Relaxed structures: CaRu6P4

One point defect at a time was put into CaRu6P4: P vacancy (9-fold site); P vacancy (6-fold site); Ru vacancy (4-fold site). The perfect cell has 33 atoms. Its lattice was held, and the atoms relaxed.

A neutral P vacancy (9-fold site) in CaRu6P4 (P-6m2), 33-atom cell, relaxed in r2SCAN:
{"group": "R32", "cell": {"a": 12.031, "c": 10.989}, "sites": [["Ca", "9d", 0, 0.6552, 0], ["P", "6c", 0, 0, 0.3183], ["P", "9e", 0, 0.4823, 0.5], ["P", "18f", 0.0051, 0.4806, 0.1707], ["Ru", "9d", 0, 0.2142, 0], ["Ru", "9e", 0, 0.8691, 0.5], ["Ru", "18f", 0.0005, 0.8686, 0.1362], ["Ru", "18f", 0.0043, 0.1989, 0.3245]]}

A neutral P vacancy (9-fold site) in CaRu6P4 (P-6m2), 33-atom cell, relaxed in PBEsol:
{"group": "R32", "cell": {"a": 11.965, "c": 10.943}, "sites": [["Ca", "9e", 0, 0.6555, 0.5], ["P", "6c", 0, 0, 0.1815], ["P", "9d", 0, 0.4814, 0], ["P", "18f", 0.005, 0.4794, 0.6702], ["Ru", "9d", 0, 0.8693, 0], ["Ru", "9e", 0, 0.2133, 0.5], ["Ru", "18f", 0.0006, 0.8694, 0.6373], ["Ru", "18f", 0.0039, 0.1991, 0.8252]]}

A neutral P vacancy (6-fold site) in CaRu6P4 (P-6m2), 33-atom cell, relaxed in r2SCAN:
32
Lattice="6.9462 0 3.6629 -3.4731 6.0156 3.6629 -3.4731 -6.0156 3.6629" pbc="T T T"
Ru 3.475 0.424 3.637
Ru -1.328 -3.244 3.657
Ru 1.371 -3.221 3.689
P -3.447 -2 3.67
Ca -0.017 0.01 3.663
Ru -3.457 0.437 3.669
Ru -2.107 2.775 3.656
Ru 2.146 2.772 3.669
P 0.009 3.985 3.656
P -1.468 -4.892 5.491
Ru -3.456 -3.606 5.482
Ru 3.468 -3.555 5.494
P 0.029 -2.298 5.498
Ru -4.882 -1.192 5.494
Ru -2.078 -1.22 5.507
Ru 2.084 -1.175 5.486
Ru 4.833 -1.233 5.486
P -4.998 1.149 5.499
P -1.966 1.128 5.526
P 1.976 1.144 5.491
P 4.986 1.139 5.463
Ru 0.012 2.447 5.503
P -3.475 3.732 5.497
P 3.452 3.754 5.49
Ru -1.413 4.798 5.503
Ru 1.34 4.789 5.495
Ca 3.423 -5.995 7.313
Ru 1.377 -3.187 7.308
Ca -0.043 0.033 7.339
Ru -3.498 0.401 7.344
Ru 2.136 2.777 7.326
P 0.015 4.002 7.326

A neutral P vacancy (6-fold site) in CaRu6P4 (P-6m2), 33-atom cell, relaxed in PBEsol:
32
Lattice="6.9081 0 3.6475 -3.4541 5.9826 3.6475 -3.4541 -5.9826 3.6475" pbc="T T T"
Ru -1.329 -3.221 3.64
Ca -0.015 0.009 3.648
Ru 3.456 0.423 3.62
Ru -2.095 2.762 3.642
P 0.007 3.969 3.644
Ru 1.361 -3.204 3.675
P -3.434 -1.99 3.651
Ru -3.44 0.434 3.653
Ru 2.125 2.762 3.655
P 4.944 1.137 5.439
P -1.448 -4.851 5.468
Ru -3.441 -3.588 5.46
Ru 3.445 -3.551 5.47
P 0.023 -2.303 5.474
Ru -4.854 -1.186 5.471
Ru -2.067 -1.209 5.482
Ru 2.071 -1.173 5.465
Ru 4.81 -1.223 5.462
P -4.955 1.148 5.477
P -1.967 1.132 5.503
P 1.979 1.143 5.467
Ru 0.01 2.429 5.481
P -3.454 3.698 5.476
P 3.437 3.717 5.465
Ru -1.403 4.775 5.478
Ru 1.344 4.775 5.473
Ca 3.411 -5.965 7.285
Ru 1.368 -3.179 7.274
Ca -0.037 0.029 7.305
Ru -3.471 0.404 7.316
Ru 2.12 2.765 7.295
P 0.011 3.982 7.295

A neutral Ru vacancy (4-fold site) in CaRu6P4 (P-6m2), 33-atom cell, relaxed in r2SCAN:
32
Lattice="6.9462 0 3.6629 -3.4731 6.0156 3.6629 -3.4731 -6.0156 3.6629" pbc="T T T"
Ru -2.117 2.796 3.645
Ru 2.103 2.766 3.646
Ru -1.344 -3.204 3.68
Ru 1.36 -3.198 3.651
P -3.464 -2.008 3.67
P 3.463 -1.999 3.663
Ca 0.011 -0.006 3.663
Ru -3.48 0.436 3.681
Ru 3.45 0.421 3.674
P -1.529 -4.87 5.474
P 1.494 -4.873 5.494
Ru -3.48 -3.566 5.481
Ru 3.465 -3.616 5.509
P -0.02 -2.256 5.515
Ru -2.125 -1.219 5.508
Ru 2.08 -1.223 5.525
Ru 4.853 -1.19 5.501
P -1.966 1.123 5.493
P 1.944 1.111 5.51
P 4.991 1.141 5.496
P -4.922 1.27 5.504
Ru -0.016 2.408 5.488
P 3.385 3.628 5.485
P -3.463 3.777 5.479
Ru -1.374 4.825 5.464
Ru 1.391 4.823 5.48
Ru 1.351 -3.251 7.342
P -3.466 -2.012 7.319
Ca -6.872 -0.051 7.274
Ru -3.455 0.456 7.31
Ru 2.112 2.791 7.326
Ca 0.081 -0.039 7.378

A neutral Ru vacancy (4-fold site) in CaRu6P4 (P-6m2), 33-atom cell, relaxed in PBEsol:
32
Lattice="6.9081 0 3.6475 -3.4541 5.9826 3.6475 -3.4541 -5.9826 3.6475" pbc="T T T"
Ru 1.354 -3.187 3.64
P 3.447 -1.99 3.648
Ca 0.01 -0.006 3.648
Ru -2.106 2.783 3.633
Ru 2.089 2.754 3.63
Ru -1.34 -3.186 3.665
P -3.454 -1.992 3.659
Ru -3.463 0.432 3.662
Ru 3.437 0.421 3.655
Ru -1.368 4.797 5.446
P -1.509 -4.838 5.454
P 1.475 -4.84 5.471
Ru 3.45 -3.6 5.489
Ru -3.464 -3.549 5.458
P -0.018 -2.257 5.488
Ru -2.113 -1.208 5.484
Ru 2.07 -1.214 5.496
Ru 4.828 -1.185 5.48
P -1.967 1.126 5.471
P 1.948 1.114 5.482
P 4.949 1.141 5.472
P -4.88 1.25 5.481
Ru -0.013 2.394 5.463
P 3.385 3.601 5.462
P -3.445 3.738 5.461
Ru 1.389 4.795 5.453
Ca -6.838 -0.051 7.248
Ru 1.343 -3.22 7.311
P -3.456 -1.996 7.283
Ca 0.079 -0.035 7.342
Ru -3.448 0.447 7.28
Ru 2.097 2.778 7.295
